Relaxed structures from a DFT study of interstitial H near the interface of amorphous Al2O3 on amorphous InGaZnO4

They can include metastable forms and reference structures, such as a clean host or a free molecule. Learned potentials proposed many of the starting structures, and made any amorphous part.

A periodic cell (Al52Ga20HIn20O158Zn20, charge -1), relaxed in HSE06:
271
Lattice="11 0 0 0 11 0 0 0 25.6374" pbc="T T T"
O 7.584 9.462 0.249
O 0.264 9.897 0.242
Ga 8.281 3.734 0.292
In 2.583 3.94 0.493
Zn 6.839 0.214 0.586
O 5.702 7.173 0.623
Zn 3.613 0.512 0.696
O 8.983 5.316 1.025
Ga 5.687 5.294 1.085
In 10.957 6.116 1.136
In 3.585 7.513 1.073
O 1.389 7.685 1.102
In 9.411 9.065 1.106
O 5.876 3.221 1.174
O 3.834 5.394 1.286
O 3.351 9.728 1.55
O 3.065 2.206 1.608
O 9.047 2.672 1.6
Zn 10.958 2.859 1.63
O 0.394 0.94 1.726
Zn 1.483 9.616 1.823
O 5.577 0.315 2.1
O 0.895 4.447 2.185
O 9.701 7.478 2.531
Ga 5.818 2.058 2.551
O 8.872 10.457 2.643
O 6.405 5.565 2.865
Zn 8.453 5.74 2.88
Ga 10.439 0.27 3.131
O 4.387 7.699 3.081
Ga 2.9 1.989 3.406
In 4.394 9.881 3.395
Zn 8.814 2.792 3.523
O 0.474 9.683 3.505
O 1.16 6.696 3.704
O 7.15 1.878 3.81
O 4.641 2.64 3.875
O 2.966 0.295 4.045
Zn 5.047 4.66 4.03
Ga 1.374 4.835 3.954
Ga 10.813 7.921 3.955
O 9.218 4.518 4.224
Zn 2.977 7.098 4.3
In 6.112 7.369 4.296
O 6.193 9.443 4.312
O 10.086 1.484 4.428
O 1.699 2.951 4.352
In 7.649 10.895 4.445
O 3.236 5.147 4.554
Zn 1.723 10.117 4.998
O 7.954 6.963 5.091
O 3.13 8.82 5.143
Ga 5.726 2.315 5.52
O 6.211 4.113 5.527
Zn 0.091 2.747 5.626
O 10.718 8.049 5.744
O 0.806 4.79 5.818
In 8.227 5.025 5.937
O 8.929 10.131 5.887
O 6.67 0.872 6.103
O 5.154 6.778 6.111
In 2.753 3.91 6.283
O 4.115 2.208 6.528
Zn 0.339 6.438 6.672
In 8.773 8.199 6.74
O 1.024 10.643 6.745
In 4.035 8.263 6.953
Zn 2.757 0.827 7.112
O 1.455 2.447 7.148
O 9.725 2.456 7.137
In 9.969 0.345 7.19
O 9.466 6.213 7.346
Zn 5.614 5.332 7.439
O 4.267 10.333 7.383
O 1.911 7.545 7.504
O 7.446 4.439 7.783
Ga 0.964 9.111 7.813
O 3.934 4.418 7.905
O 7.047 8.756 7.904
In 6.414 10.788 7.853
O 10.241 8.919 8.439
In 8.032 2.556 8.534
Ga 4.343 2.681 8.497
O 8.37 0.365 8.568
O 6.029 1.911 8.643
In 0.225 3.012 8.76
Zn 8.598 5.508 8.992
O 3.279 1.149 9.079
O 4.282 8.253 9.076
O 10.881 0.958 9.304
O 2.015 9.672 9.301
Ga 3.897 10.137 9.262
O 5.879 5.977 9.351
Zn 2.351 7.455 9.482
O 9.445 3.797 9.637
In 6.36 7.978 9.739
Zn 1.598 0.437 9.986
O 1.597 3.862 10.007
O 5.603 10.468 9.981
O 8.394 7.099 10.122
Ga 10.082 7.948 10.08
O 0.562 6.888 10.182
O 4.47 3.358 10.354
In 9.324 0.245 10.536
Ga 4.72 5.211 10.531
Zn 5.949 1.459 10.583
O 7.902 1.769 10.727
O 3.161 6.342 10.797
Ga 2.798 2.961 11.137
O 9.799 9.395 11.269
O 2.039 1.357 11.584
In 1.207 5.375 11.588
In 9.12 3.086 11.725
O 3.383 9.33 11.831
O 5.868 8.409 11.941
Ga 4.168 7.448 12.027
Zn 8.564 6.378 12.089
H 10.118 6.966 12.093
O 5.234 5.863 12.183
Zn 5.064 10.308 12.2
O 5.172 1.232 12.307
O 10.856 3.869 12.302
O 7.988 4.638 12.443
O 10.09 1.096 12.489
O 2.772 4.126 12.512
Ga 0.9 1.238 12.992
Ga 9.85 8.805 13.046
O 8.258 7.847 13.382
Ga 2.34 9.165 13.352
Zn 4.25 4.788 13.5
O 0.623 8.327 13.494
O 3.226 7.412 13.584
Ga 5.931 2.005 13.735
O 0.832 5.596 13.73
Ga 6.582 8.403 13.744
O 7.801 2.216 13.806
O 1.531 10.789 13.917
O 5.834 3.795 14.099
Al 0.061 4.061 14.087
Al 7.68 4.107 14.096
O 6.211 10.174 14.059
O 0.854 2.478 14.301
O 9.552 9.984 14.484
Al 0.724 7.009 14.67
In 9.276 1.059 14.762
O 9.411 3.941 14.839
O 7.41 5.595 15.096
O 3.097 9.273 15.169
O 5.695 7.612 15.265
O 5.313 1.438 15.423
O 4.076 5.699 15.372
Al 3.628 7.535 15.376
O 10.197 7.241 15.524
Al 1.894 10.449 15.667
Al 6.163 10.904 15.66
O 3.033 3.393 15.811
Al 5.775 5.72 15.863
O 1.964 6.818 15.867
Al 9.813 8.987 15.932
Al 8.648 6.5 16.025
Al 1.348 2.519 16.057
O 0.645 4.259 16.078
Al 2.424 5.054 16.091
O 7.813 0.302 16.207
O 2.179 1.007 16.327
O 10.457 1.896 16.407
Al 4.572 2.775 16.415
O 8.207 8.254 16.374
O 0.409 9.678 16.397
Al 9.777 3.598 16.652
O 5.696 4.129 16.821
O 5.525 9.753 16.816
Al 6.519 8.229 16.947
O 8.038 2.84 17.218
O 8.917 5.18 17.208
O 3.952 7.676 17.318
O 6.624 6.408 17.4
Al 7.256 4.365 17.619
Al 7.88 1.174 17.75
O 2.688 10.18 17.724
Al 4.157 9.329 17.84
O 4.247 1.95 17.931
O 2.498 5.197 17.868
O 1.485 2.587 18.063
Al 0.937 9.592 18.114
Al 2.591 1.068 18.152
Al 2.695 6.88 18.31
O 10.284 3.526 18.492
O 6.468 0.565 18.635
Al 1.126 4.314 18.646
O 1.349 7.955 18.576
Al 10.86 1.817 18.69
O 6.741 8.518 18.726
O 10.194 9.114 18.662
O 9.298 0.845 18.754
O 0.833 0.228 18.854
O 0.1 5.758 18.911
Al 9.435 5.064 19.221
Al 7.194 6.806 19.16
O 7.456 4.755 19.336
Al 10.677 7.454 19.308
O 8.927 6.843 19.362
Al 5.094 1.531 19.46
O 4.533 9.367 19.625
Al 9.466 10.344 19.679
Al 6.362 9.992 19.784
O 3.305 0.906 19.891
O 3.443 6.752 19.926
O 1.866 4.249 20.346
O 5.972 2.821 20.436
O 5.937 6.405 20.356
O 0.431 1.938 20.473
O 7.97 10.205 20.506
Al 0.955 0.216 20.741
Al 4.827 7.78 20.725
Al 6.142 4.638 20.783
O 5.547 0.377 20.865
O 9.765 4.707 20.948
O 2.036 9.764 20.851
Al 3.725 10.482 20.927
Al 2.939 5.49 21.039
O 0.092 7.479 21.031
O 10.408 10.429 21.121
O 6.18 8.805 21.447
Al 1.304 3.013 21.489
O 4.361 4.584 21.62
Al 6.587 1.682 21.797
Al 0.051 5.78 21.82
Al 1.65 8.176 21.779
O 3.601 8.247 21.999
O 1.822 6.285 22.148
Al 7.582 9.624 22.122
O 8.255 2.346 22.232
O 7.181 4.865 22.295
Al 8.86 4.2 22.389
O 2.691 2.463 22.513
O 1.004 0.478 22.552
O 0.443 3.99 22.642
O 3.845 10.928 22.729
Al 4.139 3.39 22.908
Al 10.596 10.251 22.891
O 6.978 0.112 22.981
O 9.041 9.076 22.983
O 5.614 2.441 23.096
O 9.778 5.942 23.091
Al 2.472 0.858 23.325
O 0.752 8.863 23.28
O 5.03 6.449 23.577
Al 4.143 7.91 23.625
Al 6.574 5.762 23.707
Al 5.337 10.822 23.677
Al 8.696 1.72 23.85
Al 9.276 7.467 23.763
O 9.982 0.523 24.179
O 9.307 3.532 24.182
O 7.578 7.165 24.185
O 5.37 9.129 24.235
Al 0.092 3.909 24.33
O 4.064 3.497 24.673
O 2.827 8.037 24.751
O 2.161 0.522 24.983
Al 5.714 2.663 24.995
Al 1.04 8.388 25.012
O 5.171 0.834 25.121
O 7.491 1.949 25.148
O 6.682 4.603 25.084
O 1.003 5.104 25.216
O 10.256 7.667 25.23
Al 6.563 8.22 25.192
O 0.555 2.546 25.332
Al 0.451 0.725 25.508

A periodic cell (Al104Ga40HIn40O316Zn40, charge +1), relaxed in HSE06:
541
Lattice="11 11 0 -11 11 0 0 0 25.6374" pbc="T T T"
O -3.423 9.467 0.218
O 7.574 9.463 0.22
O 0.263 9.91 0.227
O 0.259 20.907 0.234
Ga -2.698 3.753 0.304
Ga -2.694 14.758 0.301
In 2.587 3.949 0.494
In 2.585 14.957 0.483
O -5.304 7.201 0.641
O 5.698 7.194 0.64
Zn 6.91 11.228 0.645
Zn -4.081 11.232 0.657
Zn -7.459 11.549 0.668
Zn 3.537 11.552 0.663
In -1.593 9.075 1.041
In -1.596 20.072 1.045
Ga -5.313 5.316 1.057
O -2.012 5.324 1.075
In -0.041 6.131 1.146
In -7.425 7.522 1.063
In 3.577 7.517 1.056
O 1.391 7.711 1.115
Ga -5.313 16.309 1.065
O -2.021 16.33 1.082
In -0.047 17.134 1.145
O 1.39 18.712 1.114
O -5.157 14.227 1.171
O 5.839 14.224 1.163
O 3.835 5.398 1.286
O 3.837 16.4 1.283
O -1.919 2.681 1.612
Zn -0.009 2.887 1.618
O -7.665 9.823 1.597
O 3.341 9.817 1.58
O -7.936 13.207 1.647
O 3.059 13.215 1.633
O -1.915 13.685 1.608
Zn -0.005 13.89 1.612
O 0.392 0.956 1.73
O 0.393 11.959 1.72
Zn -9.542 9.642 1.824
Zn 1.463 9.647 1.814
O 0.923 4.472 2.188
O 0.921 15.478 2.184
O -5.175 11.294 2.335
O 5.824 11.288 2.326
O -1.34 7.535 2.512
O -2.197 10.569 2.471
O 8.81 10.563 2.482
O -1.337 18.537 2.518
Ga -5.186 13.116 2.567
Ga 5.812 13.111 2.558
O -4.62 5.571 2.846
Zn -2.556 5.804 2.922
O -4.624 16.567 2.856
Zn -2.555 16.802 2.937
O -6.715 7.708 3.071
O 4.288 7.704 3.065
Ga -0.632 11.292 3.073
Ga 10.374 11.288 3.087
Ga -8.146 13.017 3.445
Ga 2.849 13.025 3.431
Zn -2.143 2.86 3.517
O 0.409 9.723 3.481
In -6.738 9.883 3.478
In 4.27 9.88 3.459
Zn -2.139 13.861 3.513
O 0.42 20.727 3.501
O 1.061 6.704 3.717
O 1.073 17.719 3.715
O -3.837 13.072 3.826
O 7.16 13.066 3.816
Ga -0.25 7.975 3.941
O -6.392 13.673 3.886
O 4.606 13.669 3.875
Ga -0.246 18.978 3.947
Ga 1.352 4.863 3.975
Zn -6.001 15.679 3.984
Zn 4.994 15.678 3.957
Ga 1.357 15.877 3.967
In -3.626 10.91 4.115
In 7.376 10.912 4.112
O 2.914 11.354 4.131
O -8.088 11.357 4.176
O -1.693 4.552 4.256
Zn 2.879 7.115 4.254
In -4.989 7.332 4.268
In 6.012 7.33 4.267
O -1.678 15.549 4.261
Zn 2.889 18.117 4.276
O 1.645 3.002 4.367
O -4.978 9.388 4.409
O 6.024 9.388 4.409
O 1.652 14.012 4.367
O -0.884 1.449 4.494
O -0.877 12.46 4.471
O 3.215 5.181 4.582
O 3.219 16.181 4.565
O -3.107 6.913 4.983
Zn 1.611 10.183 5.016
O -3.108 17.888 4.98
O -8.029 8.83 5.14
O 2.965 8.827 5.12
Zn -9.398 10.173 5.063
O -2.25 10.082 5.481
O 8.73 10.062 5.488
Ga -5.267 13.417 5.493
Ga 5.72 13.413 5.49
O -4.814 15.223 5.537
O 6.163 15.225 5.519
Zn 0.161 2.929 5.684
O -0.375 8.118 5.736
Zn 0.14 13.971 5.671
O -0.379 19.124 5.741
O 0.863 4.899 5.906
In -2.762 5.024 5.932
O -4.432 11.873 5.931
O 6.609 11.896 5.941
O 0.873 15.923 5.896
In -2.73 16.002 5.954
O -5.94 6.847 6.112
O 5.067 6.844 6.115
In 2.806 4.066 6.401
In 2.803 15.04 6.372
In -2.352 8.241 6.539
In 9.77 11.51 6.477
In -1.229 11.553 6.462
In -2.369 19.213 6.523
O 4.159 13.325 6.582
O -6.826 13.37 6.598
Zn 0.264 6.539 6.707
O 0.821 10.748 6.707
Zn 0.294 17.563 6.718
O -10.198 10.723 6.759
In -7.113 8.31 6.933
In 3.866 8.292 6.919
O -1.255 13.612 7.025
O -1.21 2.565 7.074
Zn -8.195 11.95 7.103
Zn 2.754 11.942 7.092
O 1.541 2.531 7.205
O 1.512 13.538 7.184
Zn -5.364 5.382 7.346
O -6.829 10.405 7.31
O 4.168 10.389 7.272
O -1.629 6.317 7.353
Zn -5.328 16.407 7.361
O -1.601 17.33 7.352
O 1.72 7.695 7.595
In 6.388 10.814 7.649
O 1.733 18.714 7.636
In -4.606 10.836 7.671
O -3.546 4.393 7.756
O -3.929 8.83 7.787
O 7.074 8.815 7.792
O -3.536 15.461 7.798
Ga 0.813 9.316 7.887
O 4.015 4.535 8.047
O 4.005 15.49 8.011
Ga 0.829 20.321 7.984
O -2.541 11.437 8.136
O 8.468 11.401 8.161
In 8.105 13.531 8.49
In -2.873 13.584 8.512
Ga 4.432 13.704 8.549
O -0.861 9.066 8.646
Ga -6.548 13.729 8.553
O -4.88 12.912 8.653
O 6.103 12.872 8.652
In 0.245 2.995 8.799
In 0.28 14.023 8.814
O -0.817 20.09 8.811
Zn -2.476 5.514 8.986
O -6.764 8.326 9.021
O 4.193 8.322 9.018
Zn -2.383 16.557 9.014
O -7.622 12.187 9.115
O 3.35 12.154 9.104
O -5.042 6.093 9.236
Ga -7.077 10.219 9.21
Ga 3.889 10.22 9.156
O 5.951 6.14 9.268
O 1.974 9.768 9.321
O -8.98 9.788 9.379
O -1.563 3.797 9.646
Zn 2.21 7.612 9.557
In -4.663 8.126 9.611
In 6.299 8.166 9.628
O -0.007 12.108 9.568
O -1.513 14.821 9.627
Zn 2.286 18.583 9.583
O -0.014 1.128 9.674
O -5.263 10.392 9.791
O 5.708 10.369 9.763
In -1.607 10.927 9.963
In 9.41 10.88 10.001
O 1.705 14.886 10.025
O 1.627 3.892 10.051
Ga -1.018 7.907 10.135
Zn -9.272 11.549 10.129
O -2.673 7.058 10.209
Zn 1.69 11.502 10.152
Ga 4.652 5.323 10.257
Ga 4.734 16.272 10.325
O -2.639 18.082 10.28
Ga -0.963 18.929 10.328
O 0.458 6.894 10.391
O 4.547 14.416 10.363
O -6.469 14.463 10.366
O 0.535 17.928 10.434
Zn 6.158 12.21 10.542
Zn -4.816 12.266 10.544
O -2.868 12.515 10.573
O 8.114 12.468 10.595
O 3.162 6.414 10.722
O 3.279 17.424 10.751
Ga 2.91 3.05 11.174
Ga 2.904 14.012 11.201
O -1.256 9.374 11.296
O -1.222 20.398 11.488
In 1.175 5.303 11.599
In 1.225 16.309 11.604
In -1.853 2.883 11.67
O -8.715 12.428 11.722
O 2.203 12.409 11.73
In -1.764 13.842 11.731
O -7.511 9.379 11.806
O 3.303 9.358 11.847
Ga -6.679 7.498 11.94
Ga 4.156 7.521 11.931
O -5.021 8.463 11.931
O 5.8 8.513 11.934
Zn -3.614 17.133 11.868
O -5.497 5.901 11.99
O 5.371 5.926 11.964
Zn -3.441 6.294 11.967
O -5.694 12.22 12.223
O 5.259 12.208 12.22
Zn -5.878 10.323 12.342
O -0.037 14.711 12.273
O -0.009 3.363 12.358
O -2.784 4.566 12.429
Zn 4.905 10.347 12.391
O -2.91 15.463 12.377
O 2.789 4.251 12.542
O 2.889 15.264 12.514
H -2.468 19.22 12.681
O -0.772 0.792 12.805
O -0.86 12.096 12.799
Ga 0.945 1.513 12.94
Ga -1.208 8.937 13.09
Ga 0.963 12.272 13.077
Ga -0.37 20.924 13.147
O -2.681 7.742 13.223
O -2.96 18.577 13.212
Ga -8.534 9.106 13.315
Zn 4.34 4.908 13.416
O 0.526 8.238 13.407
Ga 2.248 9.095 13.356
Zn 4.403 15.902 13.434
O 0.721 19.362 13.393
O 3.263 7.329 13.498
O 3.433 18.392 13.514
O 0.397 5.559 13.551
O 0.636 16.644 13.622
Ga -5.057 13.039 13.699
Ga 5.967 13.006 13.678
O 7.839 13.15 13.69
Ga -4.281 8.428 13.785
Ga 6.494 8.416 13.761
O -9.595 10.737 13.811
O -3.211 13.181 13.832
O 1.513 10.738 13.942
O -5.142 14.842 13.997
O 5.925 14.81 13.986
Al 0.042 3.945 14.144
Al -3.23 4.055 14.058
O -4.73 10.173 14.073
O 6.17 10.178 14.082
Al -3.245 15.047 14.059
Al 0.087 15.031 14.064
O 1.039 13.558 14.33
O 0.989 2.478 14.426
Al 0.589 6.912 14.599
O -1.509 9.927 14.583
O 9.503 9.977 14.599
Al 0.678 18.039 14.59
In -1.686 12.056 14.796
O -1.544 14.87 14.832
O -1.588 3.717 14.888
In 9.269 12.102 14.874
O -3.515 5.569 15.047
O -3.556 16.557 15.044
O 3.077 9.195 15.115
O -7.862 9.287 15.093
O -5.223 7.613 15.246
O 5.688 7.579 15.242
Al -7.308 7.523 15.337
Al 3.609 7.47 15.327
O 4.162 16.7 15.348
O 4.112 5.666 15.357
O -5.689 12.439 15.371
O 5.329 12.46 15.368
O -0.789 18.224 15.527
O -0.812 7.21 15.603
Al -9.1 10.433 15.608
O 1.937 6.704 15.66
Al 1.942 10.427 15.686
Al -4.808 10.928 15.672
Al 6.146 10.917 15.687
O 2.009 17.802 15.69
Al -5.147 5.696 15.846
O 3.09 14.42 15.846
Al -5.189 16.662 15.842
O 3.066 3.378 15.873
Al -1.159 8.957 16.031
Al -2.333 17.46 15.996
Al -1.179 19.934 15.98
Al 1.415 2.507 16.146
O 0.648 4.261 16.059
Al 2.452 5.026 16.099
Al -2.374 6.489 16.094
Al 1.422 13.538 16.081
O 0.685 15.286 16.082
Al 2.46 16.072 16.072
O -3.172 11.31 16.227
O 7.784 11.316 16.233
O 8.192 8.208 16.332
O -8.78 11.962 16.314
O 2.249 12.004 16.311
O -2.793 8.255 16.384
O 0.45 9.659 16.395
O -0.466 12.89 16.43
Al -6.402 13.736 16.429
Al 4.603 13.765 16.421
O 0.463 20.624 16.351
O -0.478 1.86 16.524
Al -1.191 3.557 16.713
Al -1.172 14.585 16.651
O 5.518 9.717 16.8
O -5.46 9.755 16.803
O -5.254 15.074 16.784
O 5.765 15.1 16.777
Al -4.469 8.233 16.948
Al 6.524 8.193 16.935
O -2.069 5.126 17.212
O -2.913 13.812 17.232
O -2.069 16.155 17.187
O 3.901 7.64 17.288
O -7.031 7.674 17.286
O 8.075 13.788 17.276
O -4.312 6.394 17.368
O -4.38 17.372 17.375
Al -3.713 4.306 17.644
Al -3.711 15.324 17.615
O -8.275 10.146 17.721
O 2.716 10.153 17.682
Al 4.168 9.28 17.844
Al 7.881 12.132 17.803
Al -3.096 12.158 17.775
O 2.517 16.235 17.844
O 2.485 5.208 17.863
Al -6.803 9.318 17.855
O -6.715 12.897 17.933
O 4.3 12.93 17.93
O 1.538 2.573 18.07
Al 0.968 9.579 18.107
Al 2.63 12.054 18.144
O 1.54 13.588 18.057
Al 0.976 20.569 18.078
Al -8.374 12.017 18.16
Al 2.743 17.887 18.338
Al 2.713 6.861 18.365
O -0.674 3.511 18.522
O -0.677 14.52 18.485
Al -0.124 1.775 18.649
O 1.363 7.94 18.577
O -0.802 9.097 18.612
Al 1.155 15.318 18.625
O 1.374 18.938 18.561
O -0.799 20.089 18.585
Al 1.146 4.296 18.68
O -4.262 8.495 18.726
O 6.742 8.482 18.71
O -4.506 11.542 18.656
O 6.467 11.512 18.652
O -1.667 11.822 18.75
Al -0.107 12.802 18.651
O -10.136 11.199 18.827
O 0.875 11.215 18.832
O 9.313 11.799 18.768
O 0.117 5.742 18.932
O 0.115 16.748 18.899
Al -3.798 17.768 19.147
Al -1.545 5.048 19.237
Al -3.794 6.785 19.16
Al -1.542 16.048 19.215
O -3.535 4.738 19.346
O -2.059 6.828 19.335
Al -0.311 7.44 19.303
O -3.532 15.736 19.328
O -2.062 17.827 19.337
Al -0.308 18.436 19.284
Al -5.887 12.502 19.479
Al 5.108 12.497 19.478
O -6.445 9.348 19.637
O 4.54 9.327 19.625
Al -1.521 10.32 19.667
Al 9.478 10.289 19.666
Al 6.371 9.948 19.794
Al -4.619 9.972 19.802
O -7.67 11.877 19.901
O 3.338 11.873 19.88
O 3.476 17.743 19.942
O 3.459 6.721 19.959
O 1.886 15.252 20.332
O 0.452 1.912 20.446
O 1.886 4.231 20.363
O -5.045 6.386 20.359
O 5.948 6.379 20.352
O 0.456 12.927 20.446
O -3.009 10.186 20.513
O 7.985 10.161 20.505
O -5.022 13.801 20.457
O 5.982 13.794 20.455
Al -6.145 7.767 20.743
Al 4.843 7.753 20.742
Al -10.03 11.195 20.721
Al 0.971 11.208 20.723
O 2.052 9.757 20.848
Al -4.848 15.618 20.791
Al 6.151 15.619 20.797
O -8.944 9.754 20.855
Al 3.747 10.455 20.944
O 5.56 11.342 20.883
O -5.435 11.352 20.885
O -1.228 15.7 20.943
O -1.237 4.703 20.96
O 0.096 7.474 21.027
Al -7.252 10.458 20.954
O 0.102 18.475 21.01
Al 2.95 5.467 21.081
O -0.564 10.396 21.096
Al 2.955 16.481 21.052
O -0.565 21.38 21.094
O 6.194 8.777 21.449
Al 1.299 2.986 21.489
O -4.792 8.785 21.454
Al 1.308 14.013 21.468
O 4.378 15.573 21.637
O 4.377 4.568 21.653
Al 0.055 5.776 21.823
Al 1.654 8.174 21.779
Al -4.403 12.662 21.816
Al 6.594 12.654 21.815
Al 0.059 16.779 21.806
Al 1.656 19.172 21.773
O -7.381 8.256 22
O 3.609 8.251 22
Al -3.407 9.623 22.137
Al 7.584 9.613 22.132
O 1.831 17.289 22.144
O 1.822 6.282 22.161
O -2.742 13.348 22.247
O -3.819 4.852 22.31
O 8.255 13.342 22.252
O -3.816 15.854 22.303
Al -2.137 4.194 22.402
Al -2.132 15.2 22.388
O -10.006 11.474 22.534
O 0.997 11.477 22.533
O -8.311 13.451 22.513
O 2.694 13.457 22.493
O 0.441 3.975 22.64
O 0.454 14.99 22.631
O -7.139 10.932 22.759
O 3.857 10.931 22.752
Al -0.394 10.249 22.875
Al -6.856 14.356 22.922
Al 4.145 14.365 22.91
Al -0.399 21.242 22.874
O -1.941 9.078 22.989
O 9.052 9.075 22.986
O -4.008 11.109 23.006
O 6.986 11.102 23
O -1.215 5.934 23.099
O -5.394 13.383 23.13
O 5.604 13.386 23.124
O -1.213 16.937 23.083
O 0.764 8.865 23.276
Al -8.538 11.847 23.309
Al 2.465 11.858 23.301
O 0.76 19.859 23.274
O -5.965 6.462 23.601
O 5.036 6.462 23.597
Al -6.851 7.927 23.629
Al 4.147 7.924 23.626
Al -4.421 5.766 23.711
Al -5.65 10.847 23.727
Al 5.344 10.84 23.72
Al -4.422 16.761 23.707
Al -1.717 7.464 23.757
Al -1.717 18.461 23.753
Al -2.303 12.727 23.863
Al 8.696 12.721 23.866
O -1.689 3.537 24.201
O -3.416 7.168 24.186
O -5.634 9.14 24.238
O 5.365 9.136 24.236
O -1.011 11.535 24.178
O 9.987 11.528 24.18
O -1.685 14.545 24.194
O -3.415 18.163 24.184
Al 0.099 3.923 24.329
Al 0.102 14.93 24.319
O -6.936 14.473 24.686
O 4.063 14.478 24.675
O 2.831 8.056 24.758
O 2.832 19.061 24.762
Al 1.042 8.398 25.006
O -8.865 11.526 24.965
O 2.137 11.534 24.957
Al -5.282 13.645 25.022
Al 5.711 13.642 25.016
Al 1.041 19.397 25.007
O -4.304 4.621 25.103
O -4.306 15.616 25.101
O 1.003 5.119 25.223
O -0.729 7.662 25.222
Al -4.444 8.224 25.182
Al 6.556 8.217 25.18
O -5.805 11.812 25.224
O 5.189 11.81 25.215
O -3.496 12.962 25.176
O 7.498 12.956 25.174
O 1 16.128 25.218
O -0.733 18.661 25.221
O 0.568 2.561 25.335
O 0.572 13.569 25.326
Al 0.428 0.737 25.496
Al 0.43 11.743 25.487
